Relaxed structures: Im-3m Ta(110) on I-42d AgInS2(101)

10 cells of Ta(110) on 2 of AgInS2(101), with [3-31] along [11-1]; the film is strained by +0.0% and −2.9% in the plane and +1.5% along its normal. The learned potential PET-MAD placed the film on the substrate, for up to three pairs of terminations. DFT then relaxed up to 6 Å on each side of the interface, with the rest of the substrate held and the rest of the film rigid, and the same atoms of each slab alone.

The interface (Ag20In20S40Ta50), relaxed in r2SCAN+rVV10:
130
Lattice="-2.9384 6.3365 0 -8.8153 -6.3365 0 0 0 50.4" pbc="T T F"
S -9.897 1.02 7.573
S -4.02 1.02 7.573
Ag -5.771 -0.435 8.188
Ag -2.833 5.902 8.188
Ag -8.525 -3.975 8.926
Ag -5.586 2.361 8.926
S -7.488 -1.616 9.305
S -4.55 4.72 9.305
In -8.9 0.431 9.712
In -3.024 0.431 9.712
S -7.462 2.314 10.515
S -1.586 2.314 10.515
In -5.876 -2.047 11.161
In -2.938 4.29 11.161
S -10.264 -0.168 11.724
S -4.387 -0.168 11.724
Ag -8.815 -4.565 12.441
Ag -5.877 1.772 12.441
S -7.286 -2.64 13.092
S -4.348 3.696 13.092
Ag -8.815 -0.715 13.743
Ag -2.938 -0.715 13.743
S -7.346 1.238 14.447
S -1.469 1.237 14.447
In -5.877 -3.202 15.045
In -2.938 3.134 15.045
S -10.345 -1.277 15.696
S -4.468 -1.277 15.696
In -8.815 -5.689 16.347
In -5.877 0.647 16.347
S -7.346 -3.792 16.944
S -4.408 2.544 16.944
Ag -8.815 -1.839 17.648
Ag -2.938 -1.839 17.648
S -7.286 0.085 18.299
S -1.409 0.085 18.299
Ag -8.815 2.01 18.95
Ag -2.938 2.01 18.95
S -10.284 -2.374 19.654
S -4.408 -2.374 19.654
In -5.877 -0.477 20.252
In -2.938 5.86 20.252
S -7.406 -4.889 20.902
S -4.468 1.448 20.902
In -8.815 -2.964 21.553
In -5.877 3.373 21.553
S -7.346 -1.067 22.151
S -4.408 5.27 22.151
Ag -8.815 0.886 22.855
Ag -2.938 0.886 22.855
S -7.286 2.811 23.506
S -1.409 2.811 23.506
Ag -5.877 -1.601 24.157
Ag -2.938 4.735 24.157
S -10.284 0.352 24.861
S -4.408 0.352 24.861
In -8.815 -4.088 25.458
In -5.877 2.248 25.458
S -7.406 -2.163 26.109
S -4.468 4.173 26.109
In -8.815 -0.238 26.76
In -2.938 -0.238 26.76
S -7.447 1.74 27.296
S -1.551 1.701 27.309
Ag -2.771 3.911 28.027
Ag -5.787 -2.381 28.159
S -9.74 -1.046 28.945
Ag -0.269 0.275 28.923
S -3.971 -0.882 28.955
Ag -6.187 0.465 28.988
S -7.445 -3.968 29.247
S -4.556 2.738 29.377
In -8.298 -2.408 30.932
In -3.743 1.001 30.923
In -9.662 0.72 31.006
In -5.523 4.184 31.112
S -1.092 0.71 31.519
S -6.496 0.469 31.619
S -5.487 -3.063 31.911
S -2.269 4.206 31.886
Ta -2.789 -0.282 33.377
Ta -11.358 0.235 33.446
Ta -9.262 -1.599 33.526
Ta -6.117 -1.04 33.526
Ta -8.128 0.959 33.457
Ta -4.964 1.447 33.506
Ta -1.613 2.208 33.476
Ta -7.304 -3.54 33.603
Ta -6.845 3.504 33.705
Ta -3.824 3.986 33.702
Ta -8.867 -3.86 35.903
Ta -5.644 -3.231 35.925
Ta -7.699 -1.312 35.905
Ta -4.466 -0.663 35.884
Ta -1.23 -0.034 35.85
Ta -9.757 0.578 35.867
Ta -6.521 1.207 35.886
Ta -3.27 1.846 35.89
Ta -2.099 4.397 35.909
Ta -5.333 3.744 35.969
Ta -7.249 -3.539 38.246
Ta -9.306 -1.638 38.246
Ta -6.074 -1.004 38.246
Ta -2.841 -0.371 38.246
Ta -11.363 0.263 38.246
Ta -8.13 0.896 38.246
Ta -4.898 1.53 38.246
Ta -1.666 2.164 38.246
Ta -6.955 3.431 38.246
Ta -3.723 4.065 38.246
Ta -8.866 -3.855 40.637
Ta -5.634 -3.221 40.637
Ta -7.691 -1.321 40.637
Ta -4.458 -0.687 40.637
Ta -1.226 -0.053 40.637
Ta -9.748 0.58 40.637
Ta -6.515 1.214 40.637
Ta -3.283 1.848 40.637
Ta -5.34 3.749 40.637
Ta -2.108 4.382 40.637
Ta -7.253 -3.541 42.877
Ta -9.31 -1.64 42.877
Ta -6.078 -1.006 42.877
Ta -2.845 -0.373 42.877
Ta -11.367 0.261 42.877
Ta -8.134 0.894 42.877
Ta -4.902 1.528 42.877
Ta -1.67 2.162 42.877
Ta -6.959 3.429 42.877
Ta -3.727 4.063 42.877

The strained slab of Im-3m Ta(110) alone (Ta50), relaxed in r2SCAN+rVV10:
50
Lattice="-2.9384 6.3365 0 -8.8153 -6.3365 0 0 0 22.4" pbc="T T F"
Ta -7.259 -3.541 6.559
Ta -9.316 -1.64 6.559
Ta -6.084 -1.006 6.559
Ta -2.851 -0.372 6.559
Ta -11.373 0.261 6.559
Ta -8.141 0.895 6.559
Ta -4.908 1.528 6.559
Ta -1.677 2.162 6.559
Ta -6.966 3.429 6.559
Ta -3.733 4.063 6.559
Ta -8.876 -3.858 8.842
Ta -5.643 -3.225 8.843
Ta -7.7 -1.324 8.843
Ta -4.468 -0.69 8.842
Ta -1.236 -0.057 8.843
Ta -9.757 0.577 8.842
Ta -6.525 1.211 8.842
Ta -3.293 1.844 8.843
Ta -5.349 3.745 8.842
Ta -2.117 4.379 8.842
Ta -7.259 -3.542 11.201
Ta -9.316 -1.641 11.201
Ta -6.084 -1.008 11.201
Ta -2.852 -0.374 11.201
Ta -11.373 0.26 11.201
Ta -8.141 0.893 11.201
Ta -4.909 1.527 11.201
Ta -1.676 2.161 11.201
Ta -6.965 3.428 11.201
Ta -3.733 4.061 11.201
Ta -8.876 -3.858 13.592
Ta -5.644 -3.225 13.592
Ta -7.701 -1.324 13.592
Ta -4.469 -0.69 13.592
Ta -1.236 -0.056 13.592
Ta -9.758 0.577 13.592
Ta -6.526 1.211 13.592
Ta -3.293 1.844 13.592
Ta -5.35 3.745 13.592
Ta -2.118 4.379 13.592
Ta -7.263 -3.544 15.832
Ta -9.32 -1.643 15.832
Ta -6.088 -1.01 15.832
Ta -2.856 -0.376 15.832
Ta -11.377 0.258 15.832
Ta -8.145 0.891 15.832
Ta -4.912 1.525 15.832
Ta -1.68 2.159 15.832
Ta -6.969 3.426 15.832
Ta -3.737 4.059 15.832

The interface (Ag20In20S40Ta50), relaxed in r2SCAN+rVV10:
130
Lattice="-2.9384 6.3365 0 -8.8153 -6.3365 0 0 0 50.4" pbc="T T F"
S -7.472 -1.497 7.432
S -4.534 4.84 7.432
S -7.342 2.443 8.338
S -1.465 2.443 8.338
In -8.438 0.31 8.635
In -2.561 0.31 8.635
In -5.867 -2.103 9.15
In -2.928 4.234 9.15
S -10.443 -0.097 9.945
S -4.566 -0.097 9.945
Ag -9.017 -4.383 10.455
Ag -6.078 1.953 10.455
S -7.253 -2.657 11.166
S -4.314 3.679 11.166
Ag -8.795 -0.746 11.785
Ag -2.919 -0.746 11.785
S -7.346 1.238 12.537
S -1.469 1.237 12.537
In -5.877 -3.202 13.135
In -2.938 3.134 13.135
S -10.345 -1.277 13.786
S -4.468 -1.277 13.786
In -8.815 -5.689 14.436
In -5.877 0.647 14.436
S -7.346 -3.792 15.034
S -4.408 2.544 15.034
Ag -8.815 -1.839 15.738
Ag -2.938 -1.839 15.738
S -7.286 0.085 16.389
S -1.409 0.085 16.389
Ag -8.815 2.01 17.04
Ag -2.938 2.01 17.04
S -10.284 -2.374 17.744
S -4.408 -2.374 17.744
In -5.877 -0.477 18.341
In -2.938 5.86 18.341
S -7.406 -4.889 18.992
S -4.468 1.448 18.992
In -8.815 -2.964 19.643
In -5.877 3.373 19.643
S -7.346 -1.067 20.241
S -4.408 5.27 20.241
Ag -8.815 0.886 20.945
Ag -2.938 0.886 20.945
S -7.286 2.811 21.596
S -1.409 2.811 21.596
Ag -5.877 -1.601 22.246
Ag -2.938 4.735 22.246
S -10.284 0.352 22.951
S -4.408 0.352 22.951
In -8.815 -4.088 23.548
In -5.877 2.248 23.548
S -7.406 -2.163 24.199
S -4.468 4.173 24.199
In -8.815 -0.238 24.85
In -2.938 -0.238 24.85
S -7.346 1.658 25.447
S -1.469 1.659 25.447
Ag -5.877 -2.725 26.151
Ag -2.938 3.611 26.151
S -10.224 -0.801 26.802
S -4.348 -0.801 26.802
Ag -8.446 -4.898 27.36
Ag -6.012 0.842 27.566
S -4.679 3.039 27.795
S -7.206 -3 28.547
In -8.838 -1.194 28.797
In -3.161 -1.48 28.886
S -1.511 0.649 29.093
S -7.929 1.016 29.09
In -3.051 2.523 29.439
S -10.546 -1.97 30.5
In -6.433 -3.199 30.978
Ag -6.356 3.632 31.264
Ag -9.535 -4.131 31.382
Ag -1.86 -0.406 31.396
Ag -7.402 1.038 31.418
S -4.048 2.275 31.907
S -5.329 -0.63 31.969
S -10.439 0.547 32.056
Ta -10.059 -1.736 33.387
Ta -5.725 1.476 33.633
Ta -7.987 -3.631 33.651
Ta -4.847 -2.936 33.651
Ta -6.97 -1.104 33.689
Ta -3.587 -0.443 33.7
Ta -2.425 2.093 33.716
Ta -4.515 4.028 33.664
Ta -0.414 0.195 33.751
Ta -8.857 0.838 33.838
Ta -9.648 -3.907 36.01
Ta -6.427 -3.282 36.034
Ta -8.498 -1.39 36.016
Ta -5.252 -0.75 36.022
Ta -2.015 -0.112 36.036
Ta -4.091 1.8 36.009
Ta -6.136 3.704 36.009
Ta -2.875 4.319 35.978
Ta -10.534 0.506 36.06
Ta -7.281 1.155 36.06
Ta -8.038 -3.599 38.378
Ta -4.806 -2.965 38.378
Ta -10.095 -1.698 38.378
Ta -6.863 -1.064 38.378
Ta -3.631 -0.43 38.378
Ta -0.399 0.203 38.378
Ta -8.92 0.837 38.378
Ta -5.688 1.471 38.378
Ta -2.455 2.104 38.378
Ta -4.512 4.005 38.378
Ta -9.655 -3.915 40.769
Ta -6.423 -3.281 40.769
Ta -8.48 -1.38 40.769
Ta -5.248 -0.746 40.769
Ta -2.015 -0.113 40.769
Ta -10.537 0.521 40.769
Ta -7.305 1.155 40.769
Ta -4.072 1.788 40.769
Ta -6.129 3.689 40.769
Ta -2.897 4.323 40.769
Ta -8.042 -3.6 43.009
Ta -4.81 -2.967 43.009
Ta -10.099 -1.7 43.009
Ta -6.867 -1.066 43.009
Ta -3.635 -0.432 43.009
Ta -0.402 0.201 43.009
Ta -8.924 0.835 43.009
Ta -5.692 1.469 43.009
Ta -2.459 2.102 43.009
Ta -4.516 4.003 43.009
